Relaxed structures from a DFT study of an O vacancy holding one H in amorphous In-Zn oxide (In:Zn = 1:1)

They can include metastable forms and reference structures, such as a clean host or a free molecule. Learned potentials proposed many of the starting structures, and made any amorphous part.

A periodic cell (HIn36O89Zn36, charge +1), relaxed in HSE06:
162
Lattice="12.7836 0 0 0 12.7836 0 0 0 12.7836" pbc="T T T"
Zn 5.026 5.104 0.1
O 1.969 3.85 0.246
Zn 8.57 0.475 0.304
O 8.095 5.135 0.323
In 4.593 12.069 0.375
Zn 0.857 2.341 0.508
Zn 5.577 2.293 0.519
In 10.301 5.473 0.474
O 5.449 6.992 0.519
O 10.642 0.908 0.589
In 7.608 7.214 0.618
O 9.688 7.579 0.598
Zn 5.373 9.005 0.631
Zn 1.611 10.282 0.77
O 2.402 6.687 1.006
O 12.08 6.308 1.099
O 10.705 10.365 1.126
In 11.624 8.364 1.263
Zn 10.741 2.692 1.396
In 11.923 12.271 1.486
O 7.264 2.33 1.6
In 1.026 5.146 1.579
O 7.14 9.064 1.627
In 8.631 10.481 1.56
O 2.895 11.554 1.561
O 4.025 1.748 1.683
O 0.712 0.854 1.864
O 12.51 3.366 1.856
O 3.93 9.036 1.863
O 5.322 4.541 1.985
O 8.438 12.536 2.067
O 9.85 4.229 2.24
O 0.646 9.259 2.16
In 7.623 4.292 2.251
O 5.53 11.925 2.31
Zn 5.237 6.496 2.496
In 2.603 0.548 2.573
In 2.371 7.93 2.73
O 7.25 6.529 2.838
In 6.551 0.837 2.931
In 4.02 3.332 3.103
O 2.073 3.93 3.205
In 4.245 10.565 3.196
O 0.922 6.476 3.416
O 11.573 11.73 3.442
In 0.304 2.341 3.631
O 11.091 8.383 3.571
Zn 7.161 8.463 3.563
Zn 12.326 9.964 3.716
O 8.716 10.277 3.743
In 9.599 12.445 3.798
O 10.846 1.741 3.902
O 3.992 6.884 3.907
O 5.422 2.237 4.154
O 8.125 3.979 4.247
O 3.491 12.424 4.335
In 10.193 3.762 4.357
In 11.84 6.657 4.408
O 2.9 9.381 4.406
O 5.718 9.583 4.416
O 7.515 0.034 4.595
Zn 7.963 5.983 4.809
Zn 7.108 10.884 4.824
H 2.7 12.169 4.848
O 12.391 4.15 4.851
In 1.499 5.15 4.941
Zn 9.698 8.961 4.852
O 10.077 5.84 5.127
Zn 6.637 3.26 5.252
Zn 4.43 8.379 5.29
Zn 4.374 5.741 5.429
O 8.019 7.943 5.364
O 6.194 5.208 5.504
O 3.17 4.303 5.7
O 12.721 9.936 5.683
Zn 1.848 10.191 5.719
Zn 11.029 1.182 5.829
O 9.863 12.389 5.846
O 0.286 6.633 6.107
Zn 4.163 0.134 6.214
O 10.394 2.932 6.436
Zn 11.256 11.1 6.408
O 2.331 11.901 6.563
In 7.902 0.152 6.7
O 7.274 2.268 6.796
O 10.151 9.493 6.795
O 7.389 10.821 6.763
Zn 12.085 3.841 6.869
O 4.72 7.198 6.909
Zn 0.332 8.392 6.922
O 12.128 0.097 7.112
In 1.296 0.895 7.108
Zn 9.929 6.019 7.1
O 5.773 0.055 7.179
In 8.041 8.934 7.3
O 3.428 1.572 7.4
O 8.285 4.994 7.386
O 2.214 9.022 7.44
In 6.284 5.596 7.533
O 0.869 2.923 7.557
In 2.89 3.696 7.708
Zn 5.603 1.98 7.76
In 8.874 3.033 7.895
O 2.265 5.698 8.035
O 5.026 3.976 8.064
O 11.383 5.156 8.185
Zn 2.379 10.842 8.236
O 9.165 0.916 8.276
O 9.118 7.388 8.298
Zn 6.024 11.169 8.328
In 3.244 7.479 8.443
Zn 10.544 8.716 8.643
Zn 11.147 0.645 8.682
O 12.379 8.12 8.755
In 0.4 6.063 8.876
O 6.734 9.287 8.959
O 4.121 11.402 9.021
O 1.47 0.63 9.225
In 3.547 0.819 9.582
O 6.474 5.926 9.57
Zn 8.494 5.936 9.576
O 5.403 1.766 9.726
O 11.393 2.301 9.652
Zn 0.641 2.503 9.728
O 2.934 3.06 9.844
O 8.828 3.914 9.806
O 7.253 11.918 9.816
O 1.376 10.667 9.888
Zn 8.963 0.073 10.034
In 4.957 3.93 10.148
Zn 6.117 7.753 10.112
In 10.976 4.292 10.231
O 1.687 7.169 10.241
O 4.2 8.223 10.192
O 9.742 9.572 10.245
O 0.335 4.491 10.3
O 10.859 12.442 10.479
In 0.602 8.886 10.58
Zn 6.532 0.659 10.802
In 7.632 10.109 10.817
In 3.682 10.302 10.759
O 10.046 6.062 10.951
In 1.078 12.427 11.088
Zn 2.1 4.293 11.22
O 3.847 5.348 11.329
O 8.369 1.413 11.415
Zn 9.918 7.925 11.368
O 3.205 12.425 11.44
Zn 11.182 1.462 11.519
O 7.527 8.119 11.473
O 0.399 1.542 11.604
In 8.206 3.466 11.756
In 10.781 10.737 11.753
O 6.04 3.632 11.906
In 3.063 7.242 11.911
O 11.801 8.799 11.873
O 2.315 9.259 12.039
O 5.346 10.372 12.049
O 10.378 3.546 12.233
O 8.678 11.211 12.311
O 6.014 0.566 12.598
O 0.095 11.377 12.591
